Relaxed structures from a DFT study of a C dangling bond (backed by three Si) near the interface of SiO2 on the polar faces of 4H-SiC (model 3)

They can include metastable forms and reference structures, such as a clean host or a free molecule. Learned potentials proposed many of the starting structures, and made any amorphous part.

A periodic cell (C182H15O124Si238, charge -1), relaxed in HSE06:
559
Lattice="10.6704 11.089 0 -11.524 11.089 0 -0.2774 0.1456 26.3739" pbc="T T T"
C 4.115 4.494 0.614
C 3.27 7.484 0.602
C 3.689 15.583 0.613
C 2.84 18.574 0.599
C -0.973 3.013 0.744
C -5.59 9.643 0.689
C 5.501 9.642 0.694
C -3.495 11.876 0.687
C 7.599 11.875 0.686
C -6.499 12.615 0.713
C 4.597 12.611 0.715
C -1.4 14.099 0.746
C -4.394 14.855 0.689
C 6.706 14.854 0.687
C 0.031 0.054 0.761
C 1.95 2.184 0.761
C 1.148 5.222 0.756
C -1.802 5.97 0.803
C -4.79 6.71 0.77
C 6.304 6.711 0.775
C 0.332 8.171 0.789
C -2.59 8.985 0.826
C 8.506 8.978 0.827
C -8.691 10.412 0.842
C 2.41 10.412 0.84
C -0.391 11.138 0.757
C 1.521 13.272 0.755
C 0.721 16.309 0.759
C -2.234 17.057 0.805
C -0.099 19.262 0.805
Si -7.816 13.843 1.245
Si 3.277 13.835 1.242
Si 0.721 3.511 1.347
Si -2.246 4.255 1.331
Si 2.851 5.748 1.269
Si -0.092 6.523 1.336
Si -3.063 7.208 1.348
Si -6.088 7.941 1.309
Si 4.991 7.938 1.312
Si 1.958 8.644 1.339
Si -6.912 10.883 1.288
Si 4.173 10.878 1.298
Si -1.748 12.34 1.285
Si 9.338 12.357 1.287
Si -4.789 13.114 1.319
Si 6.303 13.117 1.319
Si -2.68 15.329 1.332
Si -5.685 16.071 1.312
Si 5.419 16.072 1.309
Si 2.433 16.828 1.273
Si -0.826 9.393 1.377
Si -3.918 10.179 1.385
Si 7.166 10.18 1.377
Si 0.294 14.582 1.351
Si -0.538 17.544 1.379
Si -3.504 18.292 1.359
Si 1.597 19.749 1.383
Si -1.302 20.535 1.418
Si -9.904 11.636 1.631
Si 1.192 11.624 1.626
C 0.742 3.498 3.24
C -2.247 4.236 3.225
C 2.879 5.732 3.183
C -3.085 7.218 3.236
C -6.093 7.941 3.205
C 5.005 7.942 3.209
C 7.162 10.162 3.249
C -6.934 10.888 3.204
C 4.168 10.889 3.211
C -1.8 12.365 3.21
C 9.298 12.365 3.209
C -4.802 13.111 3.208
C 6.297 13.111 3.207
C 3.29 13.85 3.171
C -7.807 13.851 3.172
C 0.315 14.588 3.242
C -2.675 15.326 3.225
C -5.671 16.07 3.202
C 5.428 16.069 3.2
C 2.454 16.819 3.184
C -3.513 18.305 3.241
C -0.105 6.449 3.259
C 2.047 8.675 3.265
C -0.934 9.434 3.29
C -3.939 10.166 3.254
C -0.529 17.548 3.261
C 1.609 19.755 3.268
C -1.352 20.515 3.293
C -9.915 11.632 3.421
C 1.183 11.632 3.419
Si 2.452 4.007 3.829
Si -3.522 5.479 3.836
Si 4.574 6.218 3.833
Si -4.374 8.432 3.85
Si -3.087 13.596 3.839
Si 8.008 13.602 3.839
Si -6.093 14.346 3.821
Si 5.005 14.345 3.82
Si 2.027 15.089 3.83
Si -3.955 16.563 3.841
Si 4.154 17.304 3.832
Si 0.306 1.797 3.909
Si -0.535 4.745 3.861
Si 1.597 6.955 3.859
Si -1.365 7.699 3.87
Si 6.714 8.432 3.852
Si -7.357 9.169 3.864
Si 3.731 9.168 3.863
Si 0.76 9.877 3.936
Si -2.217 10.647 3.874
Si 8.874 10.653 3.876
Si -5.227 11.387 3.851
Si 5.868 11.387 3.851
Si -8.184 12.139 3.888
Si 2.911 12.134 3.887
Si -0.12 12.878 3.909
Si -0.964 15.824 3.865
Si 1.18 18.032 3.873
Si -1.804 18.785 3.884
Si 0.337 20.975 3.949
C 2.459 4.001 5.735
C -3.522 5.476 5.735
C 4.583 6.217 5.732
C -4.379 8.428 5.745
C 6.719 8.428 5.746
C -5.228 11.384 5.745
C 5.873 11.384 5.745
C -3.091 13.602 5.739
C 8.007 13.601 5.739
C -6.085 14.346 5.722
C 5.012 14.345 5.721
C 2.033 15.09 5.735
C -3.95 16.565 5.737
C 4.157 17.306 5.73
C 0.317 1.787 5.79
C -0.529 4.736 5.76
C 1.609 6.952 5.762
C -1.381 7.696 5.77
C -7.36 9.174 5.759
C 3.74 9.175 5.763
C 0.758 9.902 5.819
C 8.866 10.647 5.768
C -2.234 10.65 5.771
C -8.198 12.135 5.774
C 2.9 12.135 5.775
C -0.11 12.877 5.79
C -0.955 15.829 5.758
C 1.182 18.04 5.766
C -1.807 18.784 5.774
C 0.332 20.99 5.822
Si -4.804 13.112 6.348
Si 6.295 13.111 6.347
Si -5.663 16.074 6.346
Si 5.438 16.073 6.345
Si 0.754 3.516 6.383
Si -2.234 4.244 6.354
Si 2.882 5.724 6.37
Si -0.097 6.466 6.38
Si -3.088 7.201 6.362
Si -6.084 7.936 6.369
Si 5.01 7.937 6.37
Si 2.038 8.67 6.403
Si -0.956 9.415 6.405
Si -3.943 10.149 6.368
Si 7.153 10.148 6.369
Si -6.928 10.895 6.382
Si 4.17 10.893 6.382
Si -9.916 11.643 6.403
Si 1.181 11.639 6.4
Si -1.814 12.372 6.382
Si 9.284 12.374 6.382
Si -7.786 13.865 6.366
Si 3.313 13.861 6.366
Si 0.329 14.602 6.383
Si -2.664 15.332 6.355
Si 2.459 16.809 6.373
Si -0.524 17.553 6.387
Si -3.519 18.289 6.366
Si 1.613 19.758 6.409
Si -1.383 20.504 6.412
C -2.227 4.248 8.237
C -3.084 7.203 8.249
C -4.804 13.107 8.231
C 6.293 13.108 8.231
C -7.792 13.861 8.249
C 3.306 13.862 8.249
C -2.653 15.337 8.237
C -5.663 16.074 8.234
C 5.435 16.074 8.233
C 0.762 3.513 8.274
C 2.882 5.724 8.264
C -0.09 6.476 8.276
C -6.089 7.933 8.258
C 5.009 7.932 8.26
C 2.035 8.675 8.297
C -0.953 9.42 8.301
C -3.942 10.139 8.257
C 7.156 10.139 8.258
C -6.936 10.891 8.264
C 4.162 10.892 8.265
C -9.919 11.643 8.298
C 1.178 11.643 8.297
C -1.808 12.369 8.259
C 9.289 12.369 8.258
C 0.335 14.603 8.273
C 2.455 16.813 8.264
C -0.517 17.564 8.278
C -3.511 18.292 8.25
C 1.608 19.763 8.298
C -1.38 20.508 8.303
Si -3.941 3.753 8.829
Si -4.369 14.842 8.829
Si 2.04 2.283 8.915
Si -0.951 3.004 8.869
Si 4.151 4.489 8.882
Si 1.18 5.24 8.907
Si -1.797 5.98 8.873
Si -4.788 6.712 8.861
Si 6.307 6.712 8.862
Si 3.305 7.438 8.917
Si 0.329 8.196 8.939
Si -2.653 8.915 8.914
Si -5.653 9.657 8.88
Si 5.444 9.657 8.88
Si -8.64 10.402 8.913
Si 2.457 10.401 8.912
Si -0.535 11.146 8.925
Si 10.562 11.147 8.927
Si -3.516 11.87 8.856
Si 7.581 11.871 8.857
Si -6.522 12.625 8.866
Si 4.576 12.625 8.867
Si 1.614 13.371 8.914
Si -1.378 14.091 8.87
Si 3.725 15.577 8.882
Si 0.754 16.328 8.908
Si -2.225 17.068 8.876
Si 2.88 18.527 8.918
Si -0.098 19.285 8.942
Si -3.081 20.004 8.916
C -0.949 2.992 10.748
C -3.936 3.755 10.692
C -4.78 6.715 10.738
C -3.522 11.858 10.728
C 7.576 11.858 10.728
C -6.531 12.624 10.75
C -1.375 14.082 10.748
C -4.362 14.844 10.692
C -5.206 17.804 10.739
C -0.115 0.066 10.837
C 4.144 4.49 10.775
C 1.175 5.243 10.807
C -1.779 5.984 10.759
C 3.298 7.433 10.828
C -2.642 8.905 10.829
C -5.655 9.65 10.765
C 5.442 9.65 10.765
C -8.643 10.407 10.808
C 2.455 10.407 10.808
C -0.542 11.155 10.837
C 4.566 12.624 10.75
C -9.479 13.379 10.823
C 1.618 13.379 10.823
C 3.717 15.579 10.775
C 0.749 16.332 10.808
C -2.205 17.073 10.76
C 2.871 18.522 10.828
C -3.069 19.994 10.83
C 0.336 8.211 10.861
C -0.09 19.3 10.862
Si -2.217 4.248 11.298
Si -5.224 4.986 11.293
Si -4.803 13.11 11.27
Si 6.294 13.111 11.271
Si -2.644 15.337 11.299
Si -5.651 16.075 11.293
Si 0.738 3.518 11.403
Si -3.074 7.159 11.426
Si -6.074 7.919 11.381
Si 5.022 7.919 11.381
Si -3.943 10.138 11.377
Si 7.153 10.139 11.378
Si -6.926 10.893 11.383
Si 4.171 10.893 11.384
Si -9.918 11.65 11.431
Si 1.179 11.65 11.431
Si -1.858 12.383 11.418
Si 9.238 12.383 11.418
Si 0.311 14.607 11.403
Si -3.501 18.247 11.427
Si 2.871 5.704 11.468
Si -0.087 6.48 11.455
Si -9.048 8.699 11.486
Si 2.049 8.699 11.485
Si -0.948 9.439 11.507
Si -7.764 13.87 11.461
Si 3.333 13.869 11.461
Si 2.444 16.793 11.468
Si -0.513 17.569 11.456
Si -1.375 20.528 11.508
C -2.188 4.26 13.12
C -5.241 4.992 13.107
C -4.809 13.09 13.079
C 6.289 13.09 13.079
C -2.615 15.349 13.12
C -5.668 16.081 13.107
C 0.708 3.526 13.283
C -6.068 7.885 13.254
C 5.029 7.885 13.254
C -3.956 10.113 13.252
C 7.141 10.113 13.252
C -6.905 10.888 13.268
C 4.192 10.889 13.269
C -9.918 11.685 13.313
C 1.18 11.685 13.313
C -1.915 12.397 13.344
C 9.182 12.397 13.344
C 0.282 14.615 13.283
C 2.864 5.682 13.428
C -0.061 6.495 13.375
C -3.069 7.11 13.351
C -9.014 8.729 13.422
C 2.083 8.729 13.422
C -7.728 13.877 13.441
C 3.369 13.877 13.441
C 2.437 16.771 13.428
C -0.488 17.583 13.376
C -3.496 18.198 13.352
C -0.942 9.467 13.468
C -1.368 20.555 13.468
Si 0.238 1.803 13.829
Si -2.816 2.662 13.842
Si 4.633 6.143 13.85
Si -4.355 8.355 13.828
Si 6.742 8.355 13.828
Si -5.197 11.427 13.761
Si 5.9 11.428 13.762
Si -0.189 12.892 13.829
Si -3.243 13.75 13.841
Si 4.206 17.232 13.85
Si -0.584 4.769 13.878
Si -3.561 5.269 13.862
Si -8.163 12.119 13.908
Si 2.934 12.119 13.908
Si -5.874 14.395 13.871
Si 5.223 14.396 13.871
Si -1.011 15.857 13.878
Si -3.988 16.358 13.862
Si 2.388 3.919 14.029
Si 1.65 7.004 14.026
Si -1.383 7.69 14.001
Si -7.238 9.166 13.952
Si 3.859 9.166 13.952
Si -2.319 10.667 13.985
Si 8.778 10.667 13.985
Si 1.962 15.009 14.028
Si 1.224 18.093 14.028
Si -1.81 18.778 14.002
Si -10.29 10.001 14.057
Si 0.808 10.001 14.058
C -3.935 3.736 15.084
C -4.361 14.824 15.084
O 0.089 1.875 15.44
O -5.067 11.652 15.376
O 6.034 11.653 15.377
O -0.338 12.965 15.44
O -0.889 4.843 15.51
O -6.241 5.94 15.46
O 4.858 5.939 15.46
H -1.403 7.66 15.483
O -4.385 8.252 15.452
O 6.713 8.252 15.452
O -8.104 11.937 15.531
O 2.994 11.938 15.531
O -1.317 15.93 15.509
H -1.829 18.749 15.484
O -6.861 9.144 15.582
O 4.237 9.143 15.582
O -2.637 10.681 15.62
O 8.462 10.679 15.62
O 2.047 3.64 15.66
O 1.767 7.205 15.664
O -10.085 10.254 15.703
O 1.013 10.255 15.703
O 1.621 14.731 15.66
O 1.343 18.296 15.666
H -3.931 3.73 16.168
H -4.358 14.818 16.168
Si -3.983 11.103 16.439
Si 7.117 11.102 16.44
Si 1.01 2.656 16.504
Si -5.539 8.742 16.473
Si 5.559 8.742 16.474
Si 0.584 13.746 16.503
Si -9.13 11.266 16.583
Si 1.969 11.266 16.584
Si -0.581 4.893 17.095
Si 4.715 6.046 17.055
Si -1.008 15.982 17.093
Si 4.288 17.136 17.055
Si 1.865 6.766 17.218
Si 1.439 17.854 17.219
O -4.792 9.948 17.258
O 6.307 9.947 17.258
O -9.824 12.546 17.32
O 1.274 12.547 17.32
O 0 3.436 17.496
O 0.6 5.871 17.492
O 3.182 5.888 17.472
O -5.874 7.53 17.486
O 5.226 7.528 17.486
O -3.608 12.28 17.459
O 7.498 12.275 17.462
O -0.423 14.527 17.496
O 0.169 16.965 17.49
O 2.754 16.974 17.473
O -8.383 10.541 17.805
O 2.716 10.545 17.806
O -6.019 15.943 17.78
O 5.079 15.945 17.78
O -1.762 5.504 18.024
O -2.189 16.59 18.024
O 1.828 7.858 18.406
O 1.403 18.941 18.415
Si -3.913 12.751 18.952
Si 7.188 12.751 18.952
O -4.481 14.262 18.984
O 6.617 14.261 18.978
Si -5.79 15.187 19.187
Si 5.309 15.187 19.186
Si -1.465 6.278 19.447
O -0.574 7.649 19.428
Si -8.508 10.535 19.418
Si 2.59 10.537 19.42
Si -1.889 17.363 19.447
O -1.002 18.736 19.429
O -7.044 14.261 19.619
O 4.055 14.261 19.616
Si 0.926 8.218 19.718
O -4.991 11.774 19.676
O 6.114 11.773 19.679
Si 0.496 19.308 19.72
O -9.928 9.829 19.833
O 1.172 9.829 19.833
O -2.523 12.685 19.776
O 8.577 12.694 19.782
O -7.256 9.62 19.908
O 3.847 9.628 19.907
O -2.915 6.699 19.998
O -3.338 17.781 20.003
O -8.453 12.031 20.051
O 2.643 12.034 20.053
O -5.092 5.215 20.315
O -5.523 16.309 20.313
O -0.688 5.179 20.363
O -1.108 16.266 20.361
O -5.22 7.861 20.518
O 5.889 7.87 20.508
Si -4.314 6.55 20.783
Si -7.673 13.274 20.751
Si 3.426 13.275 20.75
Si -4.741 17.642 20.779
Si -6.314 8.938 21.034
Si 4.788 8.939 21.03
O 1.384 7.619 21.157
O 0.945 18.717 21.169
Si -5.24 11.696 21.288
Si 5.859 11.696 21.289
Si -2.461 12.761 21.385
Si 8.633 12.775 21.39
O -5.504 10.165 21.731
O 5.597 10.164 21.733
O -6.498 12.63 21.659
O 4.602 12.631 21.658
O -8.596 14.148 21.737
O 2.508 14.156 21.736
O -1.65 3.176 21.824
Si -0.731 4.497 21.826
O -2.069 14.252 21.814
Si -1.156 15.574 21.82
O -7.283 8.15 22.045
O 3.825 8.138 22.032
O -1.415 11.712 22.006
O 9.683 11.728 22.016
O -3.924 12.344 21.965
O 7.175 12.343 21.97
O 2.813 5.704 22.091
O 2.38 16.801 22.098
Si 2.485 7.281 22.301
Si 2.051 18.376 22.305
O 0.712 4.154 22.432
O -3.976 6.357 22.354
O 0.286 15.245 22.434
O -4.407 17.451 22.354
Si 2.312 4.261 22.621
Si 1.886 15.352 22.622
O -1.45 5.552 22.789
O -1.884 16.624 22.784
O -2.34 9.622 23.285
O 8.751 9.625 23.285
Si -2.842 5.984 23.437
Si -3.273 17.067 23.43
Si -1.595 11.049 23.465
Si 9.49 11.055 23.466
O 2.029 7.602 23.847
O 1.597 18.696 23.862
O -11.235 11.044 24.133
O -0.125 11.064 24.122
O 2.723 4.177 24.198
O 2.295 15.276 24.199
O -2.466 7.264 24.318
O -2.871 18.353 24.299
Si -3.044 8.735 24.441
Si -3.466 19.818 24.441
O -3.322 4.879 24.483
O -4.658 8.622 24.505
O 6.455 8.619 24.545
O -2.515 11.918 24.458
O 8.578 11.913 24.473
O -3.758 15.982 24.493
O -6.243 15.232 24.625
O 4.857 15.236 24.622
O -7.139 9.112 24.707
O 3.96 9.098 24.701
O -5.149 11.104 24.686
O 5.95 11.092 24.688
O -4.399 13.509 24.69
O 6.684 13.505 24.684
O 4.056 6.402 24.771
O 3.638 17.494 24.771
Si 3.912 4.824 25.121
Si -7.93 7.734 25.065
Si 3.144 7.73 25.072
Si 3.49 15.912 25.12
Si -5.708 9.669 25.206
Si 5.376 9.664 25.217
Si -3.937 12.071 25.21
Si 7.147 12.074 25.211
Si -4.77 14.962 25.212
Si 6.331 14.963 25.21
Si -10.709 11.489 25.584
Si 0.396 11.485 25.583
O 1.359 1.967 25.733
O 0.911 13.074 25.732
O 8.55 9.404 25.815
O -2.627 9.457 25.81
O -9.363 10.554 25.809
O 1.78 10.615 25.799
H -1.215 3.185 26.021
H 0.818 5.368 26.032
H -5.051 6.859 26.05
H -6.767 12.744 25.989
H 4.324 12.734 25.991
H -1.639 14.267 26.023
H 0.388 16.444 26.035
H -2.046 6.141 26.089
H 6.041 6.858 26.055
H -2.481 17.22 26.09
H -0.378 19.42 26.082
